Relaxed surfaces of Zr6Al2MnRu3O2 (Imm2)

Miller indices refer to the conventional cell with roughly a = 8.5 Å, b = 8.5 Å, c = 12.1 Å. A slab's termination, or an adsorbate's site, needn't be the most stable one. Unless it was free, the lattice is the bulk crystal's, which may come from another functional.

A (011) slab (16 Al, 8 Mn, 16 O, 24 Ru and 48 Zr atoms), relaxed in r2SCAN with the first 42 atoms held:
112
Lattice="8.5311 0 0 0.0039 14.7764 0 0 0 27.4026" pbc="T T F"
Zr 1.677 0.971 11.97
Zr 6.924 0.961 11.978
Zr 4.292 5.515 11.976
Zr 2.66 8.349 11.978
Zr 5.944 8.359 11.97
Zr 0.028 12.903 11.976
O 0.027 2.482 12.447
O 2.161 6.175 12.443
O 6.427 6.175 12.448
O 4.294 9.87 12.447
O 2.163 13.563 12.448
O 6.428 13.563 12.443
Al 4.265 2.465 12.47
Al 8.532 9.853 12.47
Zr 1.684 3.99 12.92
Zr 6.901 3.987 12.931
Zr 0.03 6.857 12.916
Zr 2.637 11.375 12.931
Zr 5.952 11.378 12.92
Zr 4.298 14.245 12.916
Ru 2.849 1.649 14.484
Ru 5.743 1.642 14.477
Ru 4.288 4.156 14.471
Ru 1.479 9.03 14.477
Ru 7.117 9.037 14.484
Ru 0.024 11.544 14.471
Zr 2.692 6.482 14.631
Zr 6.96 13.871 14.631
Zr 0.034 1.914 14.66
Zr 5.936 6.469 14.656
Zr 4.301 9.302 14.66
Zr 1.672 13.857 14.656
Mn 0.021 4.943 15.162
Mn 4.289 12.331 15.162
O 0.035 0.025 15.935
Al 4.264 0.059 15.938
Al 2.183 3.671 15.942
O 4.303 7.413 15.935
Al 8.532 7.447 15.938
Al 6.45 11.059 15.942
Al 6.404 3.701 15.956
Al 2.14 11.089 15.956
Ru 0.003 1.871 7.742
Zr 1.695 3.968 7.717
Zr 6.902 3.982 7.676
Ru 2.68 6.47 7.689
Zr 0.022 6.878 7.717
Ru 4.271 9.26 7.742
Zr 2.638 11.37 7.676
Zr 5.963 11.356 7.717
Ru 6.948 13.859 7.689
Zr 4.29 14.267 7.717
Ru 5.894 6.445 7.757
Ru 1.63 13.834 7.757
Mn 4.288 2.481 8.248
Mn 0.025 9.869 8.248
O 0.039 4.944 8.919
O 4.306 12.332 8.919
Al 2.123 1.229 8.995
Al 6.44 1.185 8.977
Al 4.24 4.985 8.977
Al 2.176 8.573 8.977
Al 6.391 8.617 8.995
Al 8.507 12.373 8.977
Ru 0.01 0.006 9.864
Ru 4.277 7.394 9.864
Zr 0.02 3.02 10.187
Zr 1.681 5.897 10.198
Zr 6.894 5.9 10.186
Zr 4.288 10.408 10.187
Zr 2.631 13.288 10.186
Zr 5.949 13.285 10.198
Ru 4.289 0.83 10.413
Mn 5.619 3.246 10.393
Ru 2.861 3.301 10.415
Ru 0.025 8.218 10.413
Mn 1.356 10.634 10.393
Ru 7.128 10.69 10.415
Ru 4.289 2.476 16.865
Ru 0.025 9.864 16.865
Zr 1.705 0.99 17.125
Zr 6.887 0.978 17.121
Zr 4.285 5.479 17.116
Zr 2.623 8.366 17.121
Zr 5.973 8.378 17.125
Zr 0.022 12.867 17.116
Ru 0.031 3.291 17.511
Mn 1.37 5.718 17.467
Ru 7.14 5.768 17.512
Ru 4.298 10.679 17.511
Mn 5.637 13.107 17.467
Ru 2.877 13.156 17.512
Zr 4.32 0.656 18.893
Zr 2.716 3.422 18.893
Zr 5.947 3.438 18.88
Zr 0.057 8.044 18.893
Zr 1.683 10.826 18.88
Zr 6.983 10.81 18.893
O 2.198 1.269 19.48
O 6.429 1.274 19.46
O 4.315 4.936 19.454
O 2.165 8.662 19.46
O 6.465 8.657 19.48
O 0.051 12.325 19.454
Zr 5.896 6.505 19.648
Zr 1.632 13.893 19.648
Zr 0.048 1.862 19.67
Al 0.053 4.949 19.663
Zr 2.758 6.518 19.663
Zr 4.315 9.25 19.67
Al 4.321 12.338 19.663
Zr 7.025 13.907 19.663

A (011) slab (16 Al, 8 Mn, 16 O, 24 Ru and 48 Zr atoms, net moment 3.5 μB), relaxed in r2SCAN with the first 46 atoms held:
112
Lattice="8.5311 0 0 0.0039 14.7764 0 0 0 28.9575" pbc="T T F"
Zr 0.034 3.036 11.781
Zr 1.672 5.893 11.784
Zr 6.908 5.901 11.78
Zr 4.302 10.424 11.781
Zr 2.645 13.289 11.78
Zr 5.94 13.281 11.784
Mn 5.627 3.249 11.947
Mn 1.364 10.638 11.947
Ru 4.28 0.827 11.979
Ru 2.854 3.296 11.978
Ru 0.017 8.216 11.979
Ru 7.121 10.685 11.978
Zr 1.677 0.971 13.525
Zr 6.924 0.961 13.533
Zr 4.292 5.515 13.531
Zr 2.66 8.349 13.533
Zr 5.944 8.359 13.525
Zr 0.028 12.903 13.531
O 0.027 2.482 14.002
Al 4.265 2.465 14.025
O 2.161 6.175 13.998
O 6.427 6.175 14.003
O 4.294 9.87 14.002
Al 8.532 9.853 14.025
O 2.163 13.563 14.003
O 6.428 13.563 13.998
Zr 1.684 3.99 14.475
Zr 6.901 3.987 14.486
Zr 0.03 6.857 14.471
Zr 2.637 11.375 14.486
Zr 5.952 11.378 14.475
Zr 4.298 14.245 14.471
Ru 2.849 1.649 16.039
Ru 5.743 1.642 16.031
Ru 4.288 4.156 16.026
Ru 1.479 9.03 16.031
Ru 7.117 9.037 16.039
Ru 0.024 11.544 16.026
Zr 0.034 1.914 16.215
Zr 2.692 6.482 16.186
Zr 5.936 6.469 16.211
Zr 4.301 9.302 16.215
Zr 1.672 13.857 16.211
Zr 6.96 13.871 16.186
Mn 0.021 4.943 16.716
Mn 4.289 12.331 16.716
Zr 2.202 8.574 7.723
Zr 6.341 8.552 7.722
Zr 0.036 12.441 7.786
Ru 4.28 9.027 9.134
Zr 6.905 3.956 9.239
Ru 2.808 6.568 9.155
Ru 5.76 6.564 9.183
Ru 1.525 13.923 9.168
Ru 7.061 13.928 9.154
Ru 0.015 1.835 9.251
Zr 1.688 3.945 9.262
Zr 0.022 6.905 9.346
Zr 6.011 11.344 9.335
Zr 2.609 11.363 9.275
Zr 4.293 14.265 9.25
Mn 0.028 9.871 9.432
Mn 4.289 2.464 9.788
O 0.031 4.919 10.453
O 4.299 12.357 10.452
Al 6.462 1.231 10.559
Al 2.114 1.263 10.57
Al 4.258 4.969 10.568
Al 2.14 8.586 10.598
Al 6.452 8.613 10.598
Al 0.007 12.365 10.6
Ru 0.018 0.036 11.422
Ru 4.288 7.382 11.433
O 0.034 0.033 17.518
Al 4.27 0.093 17.526
Al 2.15 3.656 17.495
Al 6.424 3.69 17.522
Al 0.01 7.422 17.472
O 4.305 7.402 17.462
Al 2.124 11.109 17.503
Al 6.487 11.088 17.498
Ru 4.277 2.541 18.353
Ru 0.036 9.826 18.376
Zr 5.999 8.392 18.642
Zr 4.271 5.447 18.66
Zr 2.623 8.369 18.656
Zr 1.671 0.983 18.843
Zr 6.92 1.009 18.831
Zr 0.091 12.935 18.816
Ru 4.295 10.621 18.932
Ru 2.911 13.121 18.933
Mn 5.595 13.053 18.918
Ru 0.038 3.355 18.972
Mn 1.37 5.742 18.966
Ru 7.139 5.791 19.015
Zr 2.6 3.398 20.435
Zr 5.965 3.391 20.432
Zr 0.063 8.103 20.406
Zr 1.693 10.909 20.446
Zr 4.253 0.457 20.462
Zr 6.988 10.859 20.451
O 2.457 1.384 20.809
O 6.097 1.363 20.771
O 0.038 12.1 20.772
O 4.302 4.95 20.977
O 2.156 8.682 20.983
O 6.472 8.67 20.989
Al 4.282 12.162 21.039
Al 0.05 5.06 21.095
Zr 5.903 6.509 21.132
Zr 4.314 9.258 21.135
Zr 2.736 6.526 21.179

A (101) slab (16 Al, 8 Mn, 16 O, 24 Ru and 48 Zr atoms), relaxed in r2SCAN with the first 42 atoms held:
112
Lattice="8.5311 0 0 0.0238 14.7924 0 0 0 27.3557" pbc="T T F"
Zr 2.627 1.505 11.943
Zr 4.28 4.361 11.941
Zr 6.904 8.901 11.943
Zr 0.026 11.757 11.941
Zr 5.922 1.507 11.952
Zr 1.669 8.903 11.952
Al 8.504 0.01 12.394
O 2.146 3.692 12.427
O 6.41 3.687 12.426
O 0.022 7.392 12.425
Al 4.25 7.406 12.394
O 2.157 11.084 12.426
O 6.423 11.088 12.427
O 4.299 14.788 12.425
Zr 0.01 3.027 12.892
Zr 1.654 5.871 12.887
Zr 6.942 5.852 12.867
Zr 4.288 10.423 12.892
Zr 2.688 13.248 12.867
Zr 5.932 13.267 12.887
Mn 1.346 0.777 14.498
Ru 7.104 0.821 14.464
Mn 4.271 5.838 14.495
Ru 2.85 8.217 14.464
Mn 5.623 8.173 14.498
Mn 8.548 13.234 14.495
Zr 4.284 0.549 14.644
Zr 5.934 3.407 14.644
Zr 0.03 7.945 14.644
Zr 1.681 10.803 14.644
Zr 2.62 3.417 14.651
Zr 6.897 10.813 14.651
Ru 8.537 4.925 15.006
Ru 4.284 12.321 15.006
O 4.276 2.457 15.908
Al 8.515 2.473 15.931
Al 2.123 6.172 15.931
O 0.023 9.853 15.908
Al 4.261 9.869 15.931
Al 6.4 13.568 15.931
Al 6.433 6.149 15.954
Al 2.179 13.545 15.954
Mn 4.19 0.992 7.475
Mn 5.507 3.263 7.475
Mn 8.468 8.388 7.475
Mn 1.253 10.659 7.475
Ru 2.648 3.404 7.639
Ru 6.925 10.801 7.639
Zr 0.094 2.875 7.701
Zr 1.806 5.87 7.691
Zr 4.372 10.271 7.701
Zr 6.084 13.266 7.691
Zr 6.664 6.016 7.77
Zr 2.41 13.412 7.77
Ru 4.302 7.382 8.21
Ru 0.048 14.778 8.21
O 8.502 4.947 8.87
O 4.249 12.344 8.87
Al 6.397 1.229 8.988
Al 2.119 1.282 9.033
Al 4.217 4.923 9.028
Al 2.143 8.626 8.988
Al 6.396 8.678 9.033
Al 8.494 12.319 9.028
Ru 4.263 2.468 9.848
Ru 8.54 9.864 9.848
Zr 1.649 3.98 10.198
Zr 6.919 3.982 10.181
Zr 0.022 6.802 10.183
Zr 2.665 11.378 10.181
Zr 5.926 11.376 10.198
Zr 4.299 14.198 10.183
Ru 8.515 1.649 10.413
Ru 2.837 6.587 10.409
Ru 5.712 6.565 10.414
Ru 4.261 9.045 10.413
Ru 1.458 13.961 10.414
Ru 7.114 13.983 10.409
Ru 4.283 7.391 16.811
Ru 0.029 14.787 16.811
Zr 2.613 1.505 17.105
Zr 5.949 1.491 17.085
Zr 4.274 4.377 17.105
Zr 1.696 8.887 17.085
Zr 6.89 8.901 17.105
Zr 0.02 11.773 17.105
Ru 1.444 4.099 17.506
Ru 7.107 4.099 17.519
Ru 0.012 6.583 17.516
Ru 2.854 11.495 17.519
Ru 5.721 11.495 17.506
Ru 4.289 13.979 17.516
Zr 0.005 1.866 18.842
Zr 2.663 6.458 18.84
Zr 4.283 9.263 18.842
Zr 6.94 13.855 18.84
Zr 5.88 6.467 18.853
Zr 1.626 13.863 18.853
O 2.126 1.222 19.448
O 6.417 1.221 19.442
O 4.277 4.943 19.449
O 2.163 8.618 19.442
O 6.403 8.618 19.448
O 0.024 12.339 19.449
Zr 4.27 0.613 19.628
Zr 2.666 3.392 19.632
Zr 5.873 3.386 19.628
Zr 0.017 8.009 19.628
Zr 1.619 10.782 19.628
Zr 6.943 10.788 19.632
Al 0.013 4.928 19.653
Al 4.29 12.324 19.653

A (001) slab (16 Al, 8 Mn, 16 O, 24 Ru and 48 Zr atoms), relaxed in r2SCAN with the first 42 atoms held:
112
Lattice="12.0719 0 0 0.0196 12.0747 0 0 0 26.4999" pbc="T T F"
Zr 3.699 0.004 11.446
Zr 6.033 2.337 11.444
Zr 0.013 3.701 11.444
Zr 2.347 6.033 11.446
Zr 9.744 6.042 11.446
Zr 12.079 8.374 11.444
Zr 6.058 9.738 11.444
Zr 8.393 12.07 11.446
Zr 3.023 3.019 12.133
Zr 9.069 9.056 12.133
Ru 1.018 1.015 12.481
Ru 5.028 5.022 12.481
Ru 7.063 7.053 12.481
Ru 11.074 11.059 12.481
O 4.53 1.509 12.959
Al 10.601 1.477 12.971
O 1.516 4.528 12.959
Al 7.517 4.56 12.971
Al 4.575 7.515 12.971
O 10.576 7.547 12.959
Al 1.49 10.597 12.971
O 7.561 10.565 12.959
Mn 8.103 2.066 13.529
Mn 10.015 3.971 13.529
Mn 2.077 8.104 13.529
Mn 3.989 10.008 13.529
Zr 6.036 0 13.796
Zr 0.01 6.037 13.796
Zr 3.016 0.698 14.465
Zr 0.708 3.015 14.463
Zr 5.338 3.022 14.463
Zr 3.03 5.339 14.465
Zr 9.062 6.735 14.465
Zr 6.754 9.052 14.463
Zr 11.383 9.06 14.463
Zr 9.076 11.377 14.465
Zr 0 0 15.152
Zr 6.046 6.037 15.152
Ru 10.067 2.01 15.487
Ru 8.051 4.027 15.487
Ru 4.041 8.048 15.487
Ru 2.025 10.064 15.487
Mn 2.087 2.118 7.524
Mn 3.959 3.919 7.524
Mn 8.133 8.156 7.524
Mn 10.005 9.956 7.524
Zr 0 0 7.896
Zr 6.046 6.037 7.896
Zr 9.102 0.6 8.48
Zr 11.43 2.962 8.492
Zr 6.687 3.075 8.492
Zr 9.016 5.438 8.48
Zr 3.076 6.637 8.48
Zr 5.404 9 8.492
Zr 0.661 9.112 8.492
Zr 2.99 11.475 8.48
Zr 6.036 0 9.275
Zr 0.01 6.037 9.275
Ru 4.078 1.957 9.365
Ru 1.968 4.08 9.365
Ru 10.123 7.995 9.365
Ru 8.014 10.117 9.365
O 7.561 1.521 9.923
O 10.556 4.516 9.923
O 1.535 7.558 9.923
O 4.53 10.554 9.923
Al 1.542 1.544 10.024
Al 4.504 4.493 10.024
Al 7.587 7.581 10.024
Al 10.55 10.531 10.024
Ru 11.034 1.038 10.373
Ru 7.083 5 10.373
Ru 5.008 7.075 10.373
Ru 1.057 11.037 10.373
Zr 9.059 3.019 10.686
Zr 3.033 9.056 10.686
O 1.509 1.506 16.024
Al 7.589 1.552 15.984
O 4.536 4.532 16.024
Al 10.528 4.485 15.984
O 7.555 7.543 16.024
Al 1.563 7.589 15.984
Al 4.502 10.523 15.984
O 10.582 10.569 16.024
Ru 5.029 1.008 16.379
Ru 1.017 5.03 16.379
Ru 11.075 7.045 16.379
Ru 7.062 11.067 16.379
Zr 3.023 3.019 16.662
Zr 9.069 9.056 16.662
Zr 9.702 0.1 17.526
Zr 11.976 2.368 17.525
Zr 6.142 3.669 17.525
Zr 8.416 5.937 17.526
Zr 3.676 6.138 17.526
Zr 5.949 8.406 17.525
Zr 0.116 9.706 17.525
Zr 2.389 11.974 17.526
Ru 7.012 0.975 18.298
Zr 9.059 3.019 18.288
Ru 11.106 5.062 18.298
Ru 0.986 7.012 18.298
Zr 3.033 9.056 18.288
Ru 5.079 11.1 18.298
O 10.519 1.556 18.743
O 7.598 4.482 18.743
O 4.493 7.593 18.743
O 1.572 10.519 18.743
Al 4.537 1.503 18.812
Al 1.509 4.535 18.812
Al 10.583 7.54 18.812
Al 7.554 10.572 18.812

A (112) slab (16 Al, 8 Mn, 16 O, 24 Ru and 48 Zr atoms, net moment 0.9 μB), relaxed in r2SCAN with the first 56 atoms held:
112
Lattice="8.5311 0 0 0.0138 12.0747 0 0 0 31.9527" pbc="T T F"
Mn 0.007 2.08 11.766
Al 2.169 1.492 13.137
Al 6.39 1.524 13.131
Zr 4.298 3.715 13.102
Mn 1.36 3.986 13.114
Ru 7.117 4.042 13.112
Zr 0.024 6.75 13.1
O 2.16 7.561 13.104
O 6.424 7.559 13.1
Zr 4.294 8.389 13.093
Ru 2.849 11.074 13.114
Ru 5.743 11.064 13.112
Zr 0.034 11.391 13.105
Ru 4.276 1.032 14.55
Ru 0.013 2.027 14.539
Zr 1.668 9.076 14.737
Zr 6.956 9.072 14.709
Zr 5.948 6.05 14.751
Zr 2.633 6.054 14.762
O 4.29 4.545 15.236
O 0.035 10.585 15.236
Al 4.264 10.615 15.219
Al 8.528 4.545 15.263
Zr 1.669 0.018 15.721
Zr 6.904 0.022 15.713
Zr 2.656 3.033 15.731
Zr 5.94 3.036 15.718
Ru 0.02 7.081 15.922
Mn 4.285 8.122 16.031
Zr 4.288 0.717 17.366
O 2.157 1.526 17.366
O 6.423 1.529 17.369
Zr 0.026 2.356 17.358
Ru 1.476 5.031 17.378
Ru 7.113 5.041 17.379
Zr 4.298 5.359 17.37
Al 6.446 7.534 17.403
Al 2.137 7.567 17.397
Zr 0.044 9.758 17.368
Mn 5.637 10.028 17.38
Ru 2.864 10.084 17.378
Ru 0.022 7.074 18.815
Ru 4.29 8.069 18.805
Zr 1.681 0.017 19.016
Zr 6.897 0.021 19.027
Zr 2.688 3.04 18.974
Zr 5.932 3.044 19.002
O 4.299 4.553 19.502
Al 8.528 4.582 19.485
O 0.036 10.587 19.501
Al 4.275 10.587 19.529
Zr 2.651 6.064 19.978
Zr 5.946 6.06 19.986
Zr 1.687 9.079 19.984
Zr 6.934 9.075 19.996
Ru 4.284 1.049 20.187
Mn 4.172 8.447 7.536
Zr 0.009 2.234 8.948
Zr 4.292 5.466 8.877
Al 6.416 7.558 8.92
Zr 0.128 9.7 8.9
Mn 5.583 10.062 8.861
Zr 4.266 0.786 8.955
O 2.14 1.537 8.996
O 6.396 1.516 8.997
Al 2.122 7.562 8.983
Ru 2.794 10.071 8.99
Ru 1.558 5.073 9.118
Ru 6.997 5.075 9.06
Ru 8.522 7.111 10.232
Ru 4.275 8.058 10.296
Zr 2.649 3.07 10.401
Zr 5.935 3.061 10.428
Zr 1.674 0.008 10.457
Zr 6.903 0.024 10.49
Al 8.499 4.541 10.974
O 4.295 4.559 10.969
O 0.028 10.568 10.96
Al 4.267 10.602 11.023
Zr 2.608 6.017 11.455
Zr 5.954 6.029 11.453
Zr 1.69 9.086 11.497
Zr 6.914 9.079 11.469
Ru 4.263 1.04 11.635
Mn 0.024 2.098 20.311
Al 2.187 1.509 21.591
Al 6.406 1.531 21.584
Zr 4.282 3.688 21.61
Zr 0.05 6.764 21.63
Zr 4.304 8.415 21.565
Zr 0.026 11.454 21.591
Mn 1.401 4.018 21.684
Ru 7.125 4.083 21.726
O 2.201 7.59 21.661
O 6.397 7.592 21.669
Ru 2.872 11.065 21.734
Ru 5.707 11.077 21.715
Ru 4.271 1.043 23.115
Ru 0.092 2.035 23.119
Zr 2.714 6.009 23.19
Zr 5.975 5.999 23.205
Zr 1.552 9.105 23.209
Zr 7.038 9.107 23.231
Al 4.271 10.474 23.835
Al 0.099 4.614 23.86
O 4.331 4.591 23.855
O 0.027 10.643 23.85
Zr 6.716 0.016 24.035
Zr 6.136 3.02 24.031
Zr 1.686 0.033 24.054
Zr 2.646 3.006 24.081
Ru 8.505 7.141 24.188
